Relaxed structures: P-3m1 Mg3Sb2(0001) on F-43m ZnS(100)

5 cells of Mg3Sb2(0001) on 6 of ZnS(100), with [1-100] along [01-1]; the film is strained by −0.1% and −3.8% in the plane and +1.2% along its normal. The learned potential PET-MAD placed the film on the substrate, for up to three pairs of terminations. DFT then relaxed up to 6 Å on each side of the interface, with the rest of the substrate held and the rest of the film rigid, and the same atoms of each slab alone.

The interface (60 Mg, 42 S, 40 Sb and 42 Zn atoms), relaxed in r2SCAN+rVV10:
184
Lattice="0 7.595 0 -11.3925 -3.7975 0 0 0 60.48" pbc="T T F"
Zn -9.499 -1.897 7.282
Zn -5.702 1.901 7.282
Zn -1.904 5.698 7.282
S -7.39 -1.896 7.478
S -11.188 1.901 7.478
S -7.809 1.901 7.482
S -3.593 1.901 7.478
S -0.214 1.901 7.482
S -4.012 5.699 7.482
Zn -7.597 0.001 8.869
Zn -3.8 0.003 8.869
Zn -0.002 0.001 8.869
Zn -7.597 3.801 8.869
Zn -3.799 3.799 8.869
Zn -0.002 3.801 8.869
S -9.496 -0.014 10.219
S -5.698 0.018 10.221
S -1.901 -0.014 10.219
S -9.496 3.815 10.221
S -5.699 3.783 10.219
S -1.901 3.815 10.221
Zn -9.493 -1.897 11.581
Zn -5.696 -1.899 11.559
Zn -9.493 1.899 11.559
Zn -5.696 1.901 11.581
Zn -1.898 1.899 11.559
Zn -1.898 5.698 11.581
S -7.595 -1.899 12.903
S -7.595 1.899 12.903
S -3.797 1.899 12.903
S 0 1.899 12.903
S -3.797 5.696 12.903
S 0 5.696 12.903
Zn -7.595 0 14.245
Zn -3.797 0 14.245
Zn 0 0 14.245
Zn -7.595 3.798 14.245
Zn -3.797 3.797 14.245
Zn 0 3.798 14.245
S -9.494 0 15.588
S -5.696 0 15.588
S -1.899 0 15.588
S -9.494 3.798 15.588
S -5.696 3.797 15.588
S -1.899 3.798 15.588
Zn -9.494 -1.899 16.931
Zn -5.696 -1.899 16.931
Zn -9.494 1.899 16.931
Zn -5.696 1.899 16.931
Zn -1.899 1.899 16.931
Zn -1.899 5.696 16.931
S -7.595 -1.899 18.273
S -7.595 1.899 18.273
S -3.797 1.899 18.273
S 0 1.899 18.273
S -3.797 5.696 18.273
S 0 5.696 18.273
Zn -11.363 0.005 19.617
Zn -7.619 -0.006 19.622
Zn -3.797 -0.008 19.6
Zn -11.367 3.791 19.622
Zn -7.623 3.803 19.617
Zn -3.797 3.81 19.616
S -5.698 0.015 20.927
S -1.896 0.014 20.927
S -5.716 3.861 20.926
S -1.879 3.861 20.926
S -9.496 -0.078 21.005
S -9.491 3.719 21.005
Zn -5.638 1.935 22.217
Zn -1.955 1.935 22.217
Zn -5.736 -1.848 22.302
Zn -1.858 5.747 22.302
Zn -9.574 -1.994 22.374
Zn -9.412 1.803 22.374
S -3.796 2.248 23.565
S -3.797 5.78 23.613
S -7.66 -1.868 23.69
S -7.43 1.732 23.696
S -0.164 1.733 23.696
S -11.325 1.931 23.69
Zn -3.797 0.257 24.56
Zn -6.972 3.748 24.596
Zn -0.623 3.75 24.596
Mg -3.796 5.112 26.02
Mg -8.457 -2.012 26.109
Mg -6.323 1.319 26.058
Mg -1.27 1.319 26.059
Mg -10.53 1.785 26.109
Sb -3.797 0.214 27.124
Sb -6.142 4.006 27.064
Sb -1.451 4.006 27.064
Sb -10.489 -3.452 27.385
Sb -8.497 0.345 27.386
Mg -3.797 2.685 28.8
Mg -6.23 -1.06 28.853
Mg -10.631 -1.011 28.902
Mg -8.353 2.788 28.9
Mg -1.364 6.534 28.853
Sb -3.799 5.239 30.403
Sb -6.062 1.444 30.491
Sb -1.535 1.443 30.49
Sb -8.341 -2.355 30.563
Sb -10.649 1.442 30.563
Mg -8.356 0.218 31.546
Mg -3.799 0.218 31.546
Mg -10.634 4.015 31.546
Mg -6.077 4.015 31.546
Mg -1.52 4.015 31.546
Mg -8.355 -2.371 33.447
Mg -10.634 1.426 33.447
Mg -6.077 1.426 33.447
Mg -1.52 1.426 33.447
Mg -3.798 5.224 33.447
Sb -8.355 0.204 34.487
Sb -3.798 0.204 34.487
Sb -10.633 4.001 34.487
Sb -6.077 4.001 34.487
Sb -1.519 4.001 34.487
Mg -10.634 -1.076 36.143
Mg -6.077 -1.077 36.143
Mg -8.355 2.721 36.143
Mg -3.799 2.721 36.143
Mg -1.52 6.519 36.143
Sb -8.356 -2.357 37.799
Sb -10.635 1.44 37.799
Sb -6.078 1.44 37.799
Sb -1.521 1.44 37.799
Sb -3.799 5.237 37.799
Mg -8.356 0.218 38.839
Mg -3.799 0.218 38.839
Mg -10.634 4.015 38.839
Mg -6.077 4.015 38.839
Mg -1.52 4.015 38.839
Mg -8.355 -2.371 40.739
Mg -10.634 1.426 40.739
Mg -6.077 1.426 40.739
Mg -1.52 1.426 40.739
Mg -3.798 5.224 40.739
Sb -8.355 0.204 41.78
Sb -3.798 0.204 41.78
Sb -10.633 4.001 41.78
Sb -6.077 4.001 41.78
Sb -1.519 4.001 41.78
Mg -10.634 -1.076 43.436
Mg -6.077 -1.077 43.436
Mg -8.355 2.721 43.436
Mg -3.799 2.721 43.436
Mg -1.52 6.519 43.436
Sb -8.356 -2.357 45.092
Sb -10.635 1.44 45.092
Sb -6.078 1.44 45.092
Sb -1.521 1.44 45.092
Sb -3.799 5.237 45.092
Mg -8.356 0.218 46.132
Mg -3.799 0.218 46.132
Mg -10.634 4.015 46.132
Mg -6.077 4.015 46.132
Mg -1.52 4.015 46.132
Mg -8.355 -2.371 48.032
Mg -10.634 1.426 48.032
Mg -6.077 1.426 48.032
Mg -1.52 1.426 48.032
Mg -3.798 5.224 48.032
Sb -8.354 0.2 49.071
Sb -3.797 0.2 49.071
Sb -10.633 3.997 49.071
Sb -6.075 3.997 49.071
Sb -1.518 3.997 49.071
Mg -10.625 -1.089 50.687
Mg -6.068 -1.089 50.687
Mg -8.346 2.708 50.687
Mg -3.789 2.708 50.687
Mg -1.511 6.506 50.687
Sb -8.359 -2.407 52.428
Sb -10.637 1.391 52.428
Sb -6.08 1.391 52.428
Sb -1.523 1.391 52.428
Sb -3.802 5.188 52.428
Mg -8.359 0.171 53.234
Mg -3.802 0.171 53.234
Mg -10.637 3.969 53.234
Mg -6.08 3.969 53.234
Mg -1.523 3.969 53.234

The strained slab of P-3m1 Mg3Sb2(0001) alone (60 Mg and 40 Sb atoms), relaxed in r2SCAN+rVV10:
100
Lattice="0 7.595 0 -11.3925 -3.7975 0 0 0 40.32" pbc="T T F"
Mg -8.358 -2.284 6.715
Mg -10.637 1.513 6.71
Mg -6.081 1.514 6.713
Mg -1.524 1.513 6.719
Mg -3.801 5.311 6.716
Sb -10.637 -3.504 7.492
Sb -8.359 0.295 7.492
Sb -3.804 0.294 7.493
Sb -6.08 4.091 7.493
Sb -1.522 4.092 7.492
Mg -10.633 -1.049 9.234
Mg -6.076 -1.049 9.235
Mg -8.357 2.748 9.234
Mg -3.802 2.747 9.237
Mg -1.518 6.544 9.237
Sb -8.357 -2.343 10.88
Sb -10.635 1.454 10.881
Sb -6.078 1.454 10.88
Sb -1.522 1.454 10.88
Sb -3.8 5.252 10.88
Mg -8.357 0.229 11.916
Mg -3.8 0.229 11.916
Mg -10.635 4.026 11.916
Mg -6.078 4.026 11.916
Mg -1.521 4.026 11.916
Mg -8.356 -2.36 13.816
Mg -10.634 1.438 13.816
Mg -6.077 1.438 13.816
Mg -1.52 1.438 13.816
Mg -3.799 5.235 13.816
Sb -8.356 0.215 14.857
Sb -3.799 0.215 14.857
Sb -10.634 4.012 14.857
Sb -6.077 4.012 14.857
Sb -1.52 4.012 14.857
Mg -10.635 -1.065 16.512
Mg -6.078 -1.065 16.512
Mg -8.356 2.732 16.512
Mg -3.799 2.732 16.512
Mg -1.521 6.53 16.512
Sb -8.357 -2.346 18.169
Sb -10.635 1.451 18.169
Sb -6.078 1.451 18.169
Sb -1.521 1.451 18.169
Sb -3.8 5.249 18.169
Mg -8.357 0.229 19.209
Mg -3.8 0.229 19.209
Mg -10.635 4.026 19.209
Mg -6.078 4.026 19.209
Mg -1.521 4.026 19.209
Mg -8.356 -2.36 21.109
Mg -10.634 1.438 21.109
Mg -6.077 1.438 21.109
Mg -1.52 1.438 21.109
Mg -3.799 5.235 21.109
Sb -8.356 0.215 22.149
Sb -3.799 0.215 22.149
Sb -10.634 4.012 22.149
Sb -6.077 4.012 22.149
Sb -1.52 4.012 22.149
Mg -10.635 -1.065 23.805
Mg -6.078 -1.065 23.805
Mg -8.356 2.732 23.805
Mg -3.799 2.732 23.805
Mg -1.521 6.53 23.805
Sb -8.357 -2.346 25.461
Sb -10.635 1.451 25.461
Sb -6.078 1.451 25.461
Sb -1.521 1.451 25.461
Sb -3.8 5.249 25.461
Mg -8.357 0.229 26.502
Mg -3.8 0.229 26.502
Mg -10.635 4.026 26.502
Mg -6.078 4.026 26.502
Mg -1.521 4.026 26.502
Mg -8.356 -2.36 28.402
Mg -10.634 1.438 28.402
Mg -6.077 1.438 28.402
Mg -1.52 1.438 28.402
Mg -3.799 5.235 28.402
Sb -8.355 0.211 29.44
Sb -3.798 0.211 29.44
Sb -10.633 4.009 29.44
Sb -6.076 4.009 29.44
Sb -1.519 4.009 29.44
Mg -10.626 -1.078 31.056
Mg -6.069 -1.078 31.056
Mg -8.347 2.72 31.056
Mg -3.79 2.72 31.056
Mg -1.512 6.517 31.056
Sb -8.36 -2.395 32.798
Sb -10.638 1.402 32.798
Sb -6.081 1.402 32.798
Sb -1.524 1.402 32.798
Sb -3.803 5.2 32.798
Mg -8.36 0.183 33.604
Mg -3.803 0.183 33.604
Mg -10.638 3.98 33.604
Mg -6.081 3.98 33.604
Mg -1.524 3.98 33.604

The interface (60 Mg, 42 S, 40 Sb and 42 Zn atoms), relaxed in r2SCAN+rVV10:
184
Lattice="0 7.595 0 -11.3925 -3.7975 0 0 0 61.44" pbc="T T F"
S -7.599 1.899 6.696
S -0.004 1.899 6.696
S -3.802 5.696 6.696
Zn -3.8 -0.449 8.304
Zn -7.599 0.452 8.305
Zn -0.004 0.452 8.305
Zn -7.597 3.349 8.304
Zn -0.002 3.349 8.304
Zn -3.801 4.25 8.305
S -9.5 0.003 9.569
S -5.699 0.003 9.567
S -1.905 0.003 9.569
S -9.496 3.801 9.567
S -5.702 3.801 9.569
S -1.901 3.8 9.567
Zn -9.471 -1.896 10.921
Zn -5.725 -1.896 10.923
Zn -9.522 1.902 10.923
Zn -5.673 1.902 10.921
Zn -1.927 1.902 10.923
Zn -1.876 5.699 10.921
S -7.598 1.899 12.249
S -0.003 1.899 12.249
S -3.8 5.696 12.249
S -7.598 -1.898 12.278
S -3.8 1.899 12.278
S -0.003 5.697 12.278
Zn -7.595 0 13.604
Zn -3.797 0 13.604
Zn 0 0 13.604
Zn -7.595 3.798 13.604
Zn -3.797 3.797 13.604
Zn 0 3.798 13.604
S -9.494 0 14.947
S -5.696 0 14.947
S -1.899 0 14.947
S -9.494 3.798 14.947
S -5.696 3.797 14.947
S -1.899 3.798 14.947
Zn -9.494 -1.899 16.289
Zn -5.696 -1.899 16.289
Zn -9.494 1.899 16.289
Zn -5.696 1.899 16.289
Zn -1.899 1.899 16.289
Zn -1.899 5.696 16.289
S -7.595 -1.899 17.632
S -7.595 1.899 17.632
S -3.797 1.899 17.632
S 0 1.899 17.632
S -3.797 5.696 17.632
S 0 5.696 17.632
Zn -7.595 0 18.974
Zn -3.797 0 18.974
Zn 0 0 18.974
Zn -7.595 3.798 18.974
Zn -3.797 3.797 18.974
Zn 0 3.798 18.974
S -9.501 -0.012 20.316
S -5.69 -0.043 20.288
S -1.9 0.008 20.321
S -9.513 3.836 20.334
S -5.689 3.803 20.289
S -1.893 3.778 20.357
Zn -9.496 1.892 21.622
Zn -5.612 1.88 21.572
Zn -9.472 -1.86 21.714
Zn -1.893 1.858 21.716
Zn -5.76 5.67 21.665
Zn -1.975 5.719 21.66
S -7.533 1.974 22.821
S -3.788 1.91 23.041
S -3.869 5.618 23.02
S -0.033 5.759 22.985
S -7.613 -1.98 23.091
S -11.384 -1.852 23.168
Zn -7.298 0.082 23.988
Zn -4.293 -0.038 24.096
Zn -10.64 3.82 24.212
Zn -0.657 3.932 24.209
Zn -6.94 3.626 24.606
Zn -4.457 3.766 24.578
S -9.043 3.082 25.522
S -5.861 0.154 25.72
S -2.309 4.113 25.703
Mg -5.415 2.367 27.124
Mg -1.039 2.92 27.544
Mg -2.772 5.972 27.489
Mg -7.212 -1.031 27.64
Mg -9.641 2.888 27.858
Sb -9.891 -1.912 28.334
Sb -3.053 1.127 28.387
Sb -5.15 4.916 28.667
Sb -7.43 1.487 28.944
Sb -0.498 5.319 29.02
Mg -0.697 0.411 30.084
Mg -5.065 0.048 30.285
Mg -9.669 0.091 30.431
Mg -2.942 3.897 30.412
Mg -7.236 3.86 30.547
Sb -7.39 -1.229 32.063
Sb -5.081 2.544 32.106
Sb -9.655 2.589 32.12
Sb -0.583 2.573 32.065
Sb -2.845 6.376 32.082
Mg -9.671 -2.451 33.115
Mg -7.393 1.346 33.115
Mg -2.836 1.346 33.115
Mg -5.114 5.144 33.115
Mg -0.557 5.144 33.115
Mg -7.392 -1.243 35.015
Mg -9.67 2.555 35.015
Mg -5.113 2.555 35.015
Mg -0.556 2.555 35.015
Mg -2.835 6.352 35.015
Sb -9.67 -2.465 36.056
Sb -7.392 1.332 36.056
Sb -2.835 1.332 36.056
Sb -5.113 5.13 36.056
Sb -0.556 5.13 36.056
Mg -9.671 0.052 37.712
Mg -5.114 0.052 37.712
Mg -0.557 0.052 37.712
Mg -7.392 3.85 37.712
Mg -2.835 3.85 37.712
Sb -7.393 -1.229 39.368
Sb -9.671 2.569 39.368
Sb -5.114 2.569 39.368
Sb -0.557 2.569 39.368
Sb -2.836 6.366 39.368
Mg -9.671 -2.451 40.408
Mg -7.393 1.346 40.408
Mg -2.836 1.346 40.408
Mg -5.114 5.144 40.408
Mg -0.557 5.144 40.408
Mg -7.392 -1.243 42.308
Mg -9.67 2.555 42.308
Mg -5.113 2.555 42.308
Mg -0.556 2.555 42.308
Mg -2.835 6.352 42.308
Sb -9.67 -2.465 43.349
Sb -7.392 1.332 43.349
Sb -2.835 1.332 43.349
Sb -5.113 5.13 43.349
Sb -0.556 5.13 43.349
Mg -9.671 0.052 45.004
Mg -5.114 0.052 45.004
Mg -0.557 0.052 45.004
Mg -7.392 3.85 45.004
Mg -2.835 3.85 45.004
Sb -7.393 -1.229 46.661
Sb -9.671 2.569 46.661
Sb -5.114 2.569 46.661
Sb -0.557 2.569 46.661
Sb -2.836 6.366 46.661
Mg -9.671 -2.451 47.701
Mg -7.393 1.346 47.701
Mg -2.836 1.346 47.701
Mg -5.114 5.144 47.701
Mg -0.557 5.144 47.701
Mg -7.392 -1.243 49.601
Mg -9.67 2.555 49.601
Mg -5.113 2.555 49.601
Mg -0.556 2.555 49.601
Mg -2.835 6.352 49.601
Sb -9.669 -2.469 50.64
Sb -7.391 1.328 50.64
Sb -2.834 1.328 50.64
Sb -5.112 5.126 50.64
Sb -0.555 5.126 50.64
Mg -9.662 0.04 52.256
Mg -5.104 0.04 52.256
Mg -0.547 0.04 52.256
Mg -7.383 3.837 52.256
Mg -2.826 3.837 52.256
Sb -7.396 -1.278 53.997
Sb -9.674 2.519 53.997
Sb -5.117 2.519 53.997
Sb -0.56 2.519 53.997
Sb -2.838 6.317 53.997
Mg -9.674 -2.498 54.803
Mg -7.396 1.3 54.803
Mg -2.838 1.3 54.803
Mg -5.117 5.098 54.803
Mg -0.56 5.098 54.803
